Relaxed crystal structures

(NH4)2ReCl6 (Fm-3m), relaxed in r2SCAN+rVV10:
{"group": "Fm-3m", "cell": {"a": 9.774}, "sites": [["N", "8c", 0.25, 0.25, 0.25], ["H", "32f", 0.3106, 0.3106, 0.3106], ["Re", "4a", 0, 0, 0], ["Cl", "24e", 0.2416, 0, 0]]}

(NH4)2ReI6 (Fm-3m), relaxed in r2SCAN+rVV10:
{"group": "Fm-3m", "cell": {"a": 11.196}, "sites": [["N", "8c", 0.25, 0.25, 0.25], ["H", "32f", 0.303, 0.303, 0.303], ["Re", "4a", 0, 0, 0], ["I", "24e", 0.2434, 0, 0]]}

ReMn6N2H7 (Fm-3m), relaxed in r2SCAN+rVV10:
{"group": "Fm-3m", "cell": {"a": 8.255}, "sites": [["Mn", "24d", 0, 0.25, 0.25], ["N", "8c", 0.25, 0.25, 0.25], ["Re", "4a", 0, 0, 0], ["H", "24e", 0.217, 0, 0], ["H", "4b", 0.5, 0.5, 0.5]]}

VReCl6 (Fm-3m), relaxed in r2SCAN+rVV10:
{"group": "Fm-3m", "cell": {"a": 9.584}, "sites": [["V", "4b", 0.5, 0.5, 0.5], ["Re", "4a", 0, 0, 0], ["Cl", "24e", 0.2448, 0, 0]]}
